Relaxed structures: P63/mmc Re(0001) on I-42d CuInSe2(101)

12 cells of Re(0001) on 2 of CuInSe2(101), with [5-4-10] along [11-1]; the film is strained by −0.6% and −4.0% in the plane and +1.3% along its normal. The learned potential PET-MAD placed the film on the substrate, for up to three pairs of terminations. DFT then relaxed up to 6 Å on each side of the interface, with the rest of the substrate held and the rest of the film rigid, and the same atoms of each slab alone.

The interface (Cu20In20Re72Se40), relaxed in r2SCAN+rVV10:
152
Lattice="-2.893 6.4874 0 -8.6791 -6.4874 0 0 0 51.2" pbc="T T F"
Se -7.294 -0.687 6.749
Se -1.508 -0.687 6.749
Se -9.864 -3.128 7.917
Se -6.971 3.359 7.917
In -8.242 1.174 8.125
In -2.456 1.174 8.125
In -5.763 -1.331 8.692
In -2.87 5.156 8.692
Se -10.252 0.78 9.653
Se -4.465 0.78 9.653
Cu -8.823 -3.772 9.974
Cu -5.93 2.715 9.974
Se -7.387 -1.92 10.687
Se -4.494 4.567 10.687
Cu -8.661 0.029 11.316
Cu -2.875 0.029 11.316
Se -7.245 1.921 11.844
Se -1.458 1.921 11.844
In -5.786 -2.544 12.638
In -2.893 3.944 12.638
Se -9.951 -0.599 13.286
Se -4.165 -0.599 13.286
In -8.679 -5.142 13.933
In -5.786 1.345 13.933
Se -7.233 -3.12 14.737
Se -4.34 3.367 14.737
Cu -8.679 -1.253 15.228
Cu -2.893 -1.253 15.228
Se -7.407 0.691 15.875
Se -1.621 0.691 15.875
Cu -5.786 -3.852 16.522
Cu -2.893 2.635 16.522
Se -10.126 -1.986 17.013
Se -4.34 -1.986 17.013
In -8.679 -6.451 17.817
In -5.786 0.037 17.817
Se -7.058 -4.506 18.465
Se -4.165 1.981 18.465
In -8.679 -2.562 19.112
In -5.786 3.925 19.112
Se -7.233 -0.54 19.916
Se -1.446 -0.54 19.916
Cu -8.679 1.327 20.407
Cu -2.893 1.327 20.407
Se -4.514 -3.216 21.054
Se -1.621 3.271 21.054
Cu -5.786 -1.272 21.701
Cu -2.893 5.216 21.701
Se -10.126 0.595 22.192
Se -4.34 0.595 22.192
In -8.679 -3.87 22.996
In -5.786 2.617 22.996
Se -7.058 -1.926 23.643
Se -4.165 4.561 23.643
In -8.679 0.018 24.291
In -2.893 0.018 24.291
Se -7.233 2.041 25.094
Se -1.446 2.041 25.094
Cu -5.786 -2.58 25.585
Cu -2.893 3.907 25.585
Se -10.3 -0.636 26.233
Se -4.514 -0.636 26.233
Cu -8.534 -5.048 26.822
Cu -5.796 1.293 26.9
Se -4.287 3.107 27.367
Se -7.07 -3.357 27.52
In -8.472 -1.299 27.978
In -2.828 -1.326 28.091
Se -1.109 0.494 28.82
Se -7.029 0.713 28.907
In -2.45 2.668 29.165
Se -4.777 -1.881 29.74
Se -10.164 -1.599 30.062
In -7.712 2.266 30.921
Cu -5.994 -0.115 31.042
Cu -3.516 6.013 31.083
Se -7.822 -4.384 31.308
Cu -8.1 -1.608 31.271
Cu -3.035 -1.503 31.251
Se -3.819 1.72 31.276
Re -4.348 0.149 33.229
Re -8.471 -5.781 33.32
Re -8.733 -3.047 33.344
Re -6.515 -1.403 33.343
Re -4.654 2.986 33.252
Re -6.256 -4.109 33.351
Re -4.122 -2.504 33.423
Re -1.906 -0.852 33.367
Re -8.941 -0.335 33.408
Re -6.773 1.258 33.353
Re -2.197 1.839 33.369
Re -2.413 4.542 33.373
Re -3.733 1.639 35.421
Re -7.825 -4.31 35.48
Re -5.668 -2.709 35.542
Re -8.06 -1.609 35.494
Re -3.486 -1.057 35.518
Re -10.481 -0.535 35.52
Re -5.883 0 35.489
Re -1.306 0.562 35.542
Re -8.288 1.095 35.514
Re -6.127 2.707 35.513
Re -1.559 3.241 35.545
Re -3.965 4.331 35.481
Re -8.451 -5.736 37.84
Re -6.291 -4.121 37.832
Re -8.694 -3.038 37.836
Re -4.11 -2.499 37.834
Re -6.522 -1.41 37.847
Re -1.946 -0.881 37.834
Re -8.94 -0.34 37.83
Re -4.353 0.207 37.839
Re -6.761 1.285 37.83
Re -2.191 1.827 37.825
Re -4.586 2.906 37.833
Re -2.426 4.534 37.843
Re -7.823 -4.326 40.048
Re -5.654 -2.704 40.048
Re -8.064 -1.623 40.048
Re -3.484 -1.082 40.048
Re -10.475 -0.542 40.048
Re -5.895 -0.001 40.048
Re -1.314 0.539 40.048
Re -8.306 1.08 40.048
Re -3.725 1.621 40.048
Re -6.136 2.702 40.048
Re -1.555 3.242 40.048
Re -3.966 4.324 40.048
Re -8.463 -5.753 42.322
Re -6.293 -4.132 42.322
Re -8.704 -3.05 42.322
Re -4.124 -2.51 42.322
Re -6.535 -1.429 42.322
Re -1.954 -0.888 42.322
Re -8.945 -0.347 42.322
Re -4.365 0.193 42.322
Re -6.776 1.274 42.322
Re -2.195 1.815 42.322
Re -4.606 2.896 42.322
Re -2.436 4.518 42.322
Re -7.828 -4.328 44.5
Re -5.659 -2.706 44.5
Re -8.069 -1.625 44.5
Re -3.489 -1.084 44.5
Re -10.48 -0.544 44.5
Re -5.9 -0.003 44.5
Re -1.319 0.537 44.5
Re -8.31 1.078 44.5
Re -3.73 1.619 44.5
Re -6.141 2.7 44.5
Re -1.56 3.24 44.5
Re -3.971 4.322 44.5

The strained slab of P63/mmc Re(0001) alone (Re72), relaxed in r2SCAN+rVV10:
72
Lattice="-2.893 6.4874 0 -8.6791 -6.4874 0 0 0 25.6" pbc="T T F"
Re -8.405 -5.7 7.238
Re -6.235 -4.079 7.238
Re -8.646 -2.997 7.238
Re -4.065 -2.457 7.238
Re -6.476 -1.375 7.238
Re -1.896 -0.835 7.238
Re -8.887 -0.294 7.238
Re -4.306 0.246 7.238
Re -6.717 1.328 7.238
Re -2.137 1.868 7.238
Re -4.548 2.949 7.238
Re -2.378 4.571 7.238
Re -7.768 -4.28 9.374
Re -5.598 -2.658 9.374
Re -8.009 -1.577 9.374
Re -3.428 -1.036 9.374
Re -10.419 -0.495 9.374
Re -5.839 0.045 9.374
Re -1.258 0.586 9.374
Re -8.25 1.126 9.374
Re -3.669 1.667 9.374
Re -6.08 2.748 9.374
Re -1.499 3.289 9.374
Re -3.91 4.37 9.374
Re -8.408 -5.714 11.712
Re -6.238 -4.092 11.712
Re -8.649 -3.011 11.712
Re -4.068 -2.47 11.712
Re -6.479 -1.389 11.712
Re -1.898 -0.849 11.712
Re -8.89 -0.308 11.712
Re -4.309 0.233 11.712
Re -6.72 1.314 11.712
Re -2.139 1.854 11.712
Re -4.55 2.936 11.712
Re -2.38 4.557 11.712
Re -7.779 -4.306 13.924
Re -5.61 -2.684 13.924
Re -8.02 -1.603 13.924
Re -3.44 -1.062 13.924
Re -10.431 -0.522 13.924
Re -5.851 0.019 13.924
Re -1.27 0.559 13.924
Re -8.261 1.1 13.924
Re -3.681 1.641 13.924
Re -6.092 2.722 13.924
Re -1.511 3.262 13.924
Re -3.922 4.344 13.924
Re -8.419 -5.734 16.197
Re -6.25 -4.112 16.197
Re -8.66 -3.03 16.197
Re -4.08 -2.49 16.197
Re -6.491 -1.409 16.197
Re -1.91 -0.868 16.197
Re -8.901 -0.327 16.197
Re -4.321 0.213 16.197
Re -6.732 1.294 16.197
Re -2.151 1.835 16.197
Re -4.562 2.916 16.197
Re -2.392 4.538 16.197
Re -7.784 -4.308 18.376
Re -5.614 -2.686 18.376
Re -8.025 -1.605 18.376
Re -3.445 -1.064 18.376
Re -10.436 -0.524 18.376
Re -5.856 0.017 18.376
Re -1.275 0.557 18.376
Re -8.267 1.098 18.376
Re -3.686 1.639 18.376
Re -6.097 2.72 18.376
Re -1.516 3.26 18.376
Re -3.927 4.342 18.376

The interface (Cu20In20Re72Se40), relaxed in r2SCAN+rVV10:
152
Lattice="-2.893 6.4874 0 -8.6791 -6.4874 0 0 0 51.2" pbc="T T F"
Se -7.071 -4.429 6.825
Se -4.178 2.059 6.825
Cu -8.678 -5.808 7.598
Cu -5.785 0.68 7.598
Cu -8.384 -3.112 8.193
Cu -5.491 3.376 8.193
Se -7.375 -0.758 8.372
Se -1.589 -0.758 8.372
In -8.797 1.386 9.017
In -3.01 1.387 9.017
Se -10.034 -3.203 9.831
Se -7.141 3.284 9.831
In -5.808 -1.179 10.42
In -2.915 5.309 10.42
Se -10.117 0.802 11.223
Se -4.331 0.802 11.223
Cu -8.679 -3.834 11.715
Cu -5.786 2.654 11.715
Se -7.407 -1.889 12.362
Se -4.514 4.598 12.362
Cu -8.679 0.055 13.009
Cu -2.893 0.055 13.009
Se -7.233 1.921 13.5
Se -1.446 1.921 13.5
In -5.786 -2.544 14.304
In -2.893 3.944 14.304
Se -9.951 -0.599 14.951
Se -4.165 -0.599 14.951
In -8.679 -5.142 15.599
In -5.786 1.345 15.599
Se -7.233 -3.12 16.402
Se -4.34 3.367 16.402
Cu -8.679 -1.253 16.893
Cu -2.893 -1.253 16.893
Se -7.407 0.691 17.541
Se -1.621 0.691 17.541
Cu -5.786 -3.852 18.188
Cu -2.893 2.635 18.188
Se -10.126 -1.986 18.679
Se -4.34 -1.986 18.679
In -8.679 -6.451 19.483
In -5.786 0.037 19.483
Se -7.058 -4.506 20.13
Se -4.165 1.981 20.13
In -8.679 -2.562 20.778
In -5.786 3.925 20.778
Se -7.233 -0.54 21.581
Se -1.446 -0.54 21.581
Cu -8.679 1.327 22.072
Cu -2.893 1.327 22.072
Se -4.514 -3.216 22.72
Se -1.621 3.271 22.72
Cu -5.786 -1.272 23.367
Cu -2.893 5.216 23.367
Se -10.126 0.595 23.858
Se -4.34 0.595 23.858
In -8.679 -3.87 24.662
In -5.786 2.617 24.662
Se -7.058 -1.926 25.309
Se -4.165 4.561 25.309
In -8.679 0.018 25.957
In -2.893 0.018 25.957
Se -7.227 2.018 26.737
Se -1.408 1.989 26.769
Cu -2.635 4.015 27.148
Cu -5.644 -2.514 27.162
Se -4.519 -0.545 27.918
Se -10.048 -0.699 28.077
Cu -8.723 -5.41 28.591
Cu -5.876 1.325 28.634
Se -4.465 3.336 28.563
Se -7.109 -3.531 28.791
In -2.451 -0.929 29.565
Se -1.623 1.292 30.574
Se -7.008 0.493 30.699
In -9.794 1.06 30.723
In -4.444 2.087 30.832
In -7.604 -2.203 30.859
Se -4.113 -2.309 31.206
Se -2.378 4.768 31.242
Re -10.068 -2.943 33.218
Re -3.356 -0.758 33.238
Re -10.335 -0.177 33.189
Re -5.77 0.33 33.201
Re -1.21 0.852 33.214
Re -5.971 3.023 33.24
Re -7.69 -4.002 33.267
Re -5.559 -2.41 33.257
Re -8.146 1.381 33.298
Re -3.866 4.643 33.275
Re -7.939 -1.308 33.376
Re -3.578 1.928 33.364
Re -8.322 -5.457 35.392
Re -6.153 -3.812 35.425
Re -8.556 -2.726 35.439
Re -3.986 -2.203 35.372
Re -6.383 -1.095 35.416
Re -1.807 -0.56 35.424
Re -8.816 -0.005 35.443
Re -4.21 0.501 35.422
Re -6.623 1.584 35.393
Re -2.025 2.131 35.427
Re -4.459 3.209 35.45
Re -2.296 4.822 35.361
Re -7.689 -4.022 37.749
Re -10.102 -2.925 37.745
Re -5.514 -2.39 37.744
Re -7.931 -1.309 37.741
Re -3.355 -0.773 37.741
Re -10.344 -0.235 37.748
Re -8.165 1.395 37.748
Re -3.59 1.936 37.743
Re -3.832 4.641 37.736
Re -5.756 0.314 37.753
Re -1.175 0.858 37.754
Re -6.005 3.019 37.756
Re -8.317 -5.425 39.959
Re -6.147 -3.803 39.959
Re -8.558 -2.722 39.959
Re -3.977 -2.181 39.959
Re -6.388 -1.1 39.959
Re -1.808 -0.559 39.959
Re -8.799 -0.019 39.959
Re -4.218 0.522 39.959
Re -6.629 1.603 39.959
Re -2.049 2.144 39.959
Re -4.46 3.225 39.959
Re -2.29 4.847 39.959
Re -7.677 -3.998 42.232
Re -10.088 -2.916 42.232
Re -5.507 -2.376 42.232
Re -7.918 -1.294 42.232
Re -3.337 -0.754 42.232
Re -10.329 -0.213 42.232
Re -5.748 0.327 42.232
Re -1.168 0.868 42.232
Re -8.159 1.409 42.232
Re -3.579 1.949 42.232
Re -5.989 3.03 42.232
Re -3.82 4.652 42.232
Re -8.312 -5.423 44.411
Re -6.142 -3.801 44.411
Re -8.553 -2.72 44.411
Re -3.973 -2.179 44.411
Re -6.383 -1.098 44.411
Re -1.803 -0.557 44.411
Re -8.794 -0.017 44.411
Re -4.213 0.524 44.411
Re -6.624 1.605 44.411
Re -2.044 2.146 44.411
Re -4.455 3.227 44.411
Re -2.285 4.849 44.411
